Relaxed structures: La2Au7Al3

One point defect at a time was put into La2Au7Al3: Au vacancy (site 5 of 5); B interstitial. The perfect cell has 24 atoms. Its lattice was held, and the atoms relaxed.

La2Au7Al3 (P2/m), relaxed in r2SCAN:
{"group": "P2/m", "cell": {"a": 5.805, "b": 4.473, "c": 9.332, "beta": 90.95}, "sites": [["Al", "1h", 0.5, 0.5, 0.5], ["Al", "2n", 0.2383, 0.5, 0.2483], ["Au", "1b", 0, 0.5, 0], ["Au", "1e", 0.5, 0.5, 0], ["Au", "1f", 0, 0.5, 0.5], ["Au", "2m", 0.2608, 0, 0.0999], ["Au", "2m", 0.2862, 0, 0.4108], ["La", "2m", 0.2322, 0, 0.7527]]}

La2Au7Al3 (P2/m), relaxed in PBEsol:
{"group": "P2/m", "cell": {"a": 5.728, "b": 4.454, "c": 9.264, "beta": 90.74}, "sites": [["Al", "1h", 0.5, 0.5, 0.5], ["Al", "2n", 0.2372, 0.5, 0.248], ["Au", "1b", 0, 0.5, 0], ["Au", "1e", 0.5, 0.5, 0], ["Au", "1f", 0, 0.5, 0.5], ["Au", "2m", 0.26, 0, 0.0986], ["Au", "2m", 0.2833, 0, 0.4112], ["La", "2m", 0.2336, 0, 0.7532]]}

A neutral Au vacancy (site 5 of 5) in La2Au7Al3 (P2/m), 24-atom cell, relaxed in r2SCAN:
23
Lattice="-5.8049 -4.4726 -0.0011 5.8049 -4.4726 0.0011 -0.1563 4.4726 9.331" pbc="T T T"
Au -0.01 -6.712 0.023
Au -0.01 -2.233 0.023
Au 1.475 -4.473 0.957
Au -4.314 -4.473 1.071
Al 1.377 -6.723 2.35
Al 1.377 -2.222 2.35
La -1.39 0 2.336
La -1.482 -4.473 2.362
Au 1.542 -4.473 3.852
Al -2.978 -2.254 4.621
Al 2.827 -2.219 4.622
Au -5.76 -2.297 4.716
Au 0.045 -2.175 4.717
Au -1.877 -4.473 5.461
Au -1.752 0 5.45
La 1.226 0 6.945
La 1.253 -4.473 7.034
Al -1.482 -2.234 6.991
Al -1.482 2.234 6.991
Au -1.644 0 8.387
Au 4.189 0 8.371
Au -3.094 -2.239 9.252
Au 2.711 -2.234 9.253

A neutral Au vacancy (site 5 of 5) in La2Au7Al3 (P2/m), 24-atom cell, relaxed in PBEsol:
23
Lattice="-5.7276 -4.4536 -0.0113 5.7276 -4.4536 0.0113 -0.1379 4.4536 9.2632" pbc="T T T"
Au -0.008 -6.686 0.015
Au -0.008 -2.221 0.015
Au 1.449 -4.454 0.942
Au -4.263 -4.454 1.016
Al 1.355 -6.703 2.332
La -1.453 -4.454 2.33
Al 1.355 -2.205 2.332
La -1.38 0 2.313
Au 1.516 -4.454 3.835
Al -2.932 -2.256 4.582
Al 2.796 -2.197 4.593
Au -5.695 -2.288 4.656
Au 0.033 -2.166 4.667
Au -1.785 -4.454 5.422
Au -1.71 0 5.413
Al -1.448 -2.224 6.943
La 1.234 0 6.899
Al -1.448 2.224 6.943
La 1.253 -4.454 6.992
Au -1.6 0 8.338
Au 4.133 0 8.338
Au -3.029 -2.227 9.203
Au 2.698 -2.227 9.214

A neutral B interstitial in La2Au7Al3 (P2/m), 24-atom cell, relaxed in r2SCAN:
25
Lattice="-5.8049 -4.4726 -0.0011 5.8049 -4.4726 0.0011 -0.1563 4.4726 9.331" pbc="T T T"
Au -2.761 -2.236 0.123
Au -4.294 -4.468 0.93
Au 1.511 -4.478 0.931
Au 3.418 -2.236 0.853
Al 1.356 -6.709 2.301
La -1.324 -4.314 2.377
Al 1.343 -2.236 2.351
La -1.324 -0.159 2.377
Au 1.633 -4.476 3.854
Au 1.633 0.004 3.854
Al -2.899 -2.236 4.595
Au -0.093 -2.236 4.63
Au 5.656 -2.236 4.56
Al 2.821 -2.236 4.729
Au -1.722 -4.466 5.557
Au -1.722 -0.006 5.557
La 1.207 -4.473 6.986
La 1.207 0.001 6.986
Al -1.582 2.236 7.043
Al -1.884 -2.236 7.153
Au -1.673 -0.034 8.45
B 2.01 2.236 8.443
Au 4.132 0.034 8.451
Au 0.066 -2.236 9.037
Au -0.038 2.236 9.177

A neutral B interstitial in La2Au7Al3 (P2/m), 24-atom cell, relaxed in PBEsol:
25
Lattice="-5.7276 -4.4536 -0.0113 5.7276 -4.4536 0.0113 -0.1379 4.4536 9.2632" pbc="T T T"
Au -2.725 -2.227 0.126
Au -2.101 -6.68 0.936
Au -4.161 -4.49 0.852
Au 1.567 -4.417 0.864
Al 1.148 -6.68 2.196
Al 1.398 -2.227 2.283
La -1.309 -4.206 2.356
La -1.309 -0.248 2.356
Au 1.571 -4.442 3.773
Au 1.571 -0.012 3.773
Al -2.982 -2.227 4.594
Au 5.646 -2.227 4.623
Au -0.082 -2.227 4.69
Al 2.743 -2.227 4.702
Au -1.724 -4.46 5.479
Au -1.724 0.006 5.479
La 1.188 -4.548 6.935
La 1.188 0.094 6.935
Al -1.526 2.227 6.981
Al -1.849 -2.227 7.091
Au -1.649 -0.037 8.378
Au 4.079 0.037 8.389
B 2.022 2.227 8.641
Au 0.173 -2.227 8.817
Au -0.079 2.227 9.178
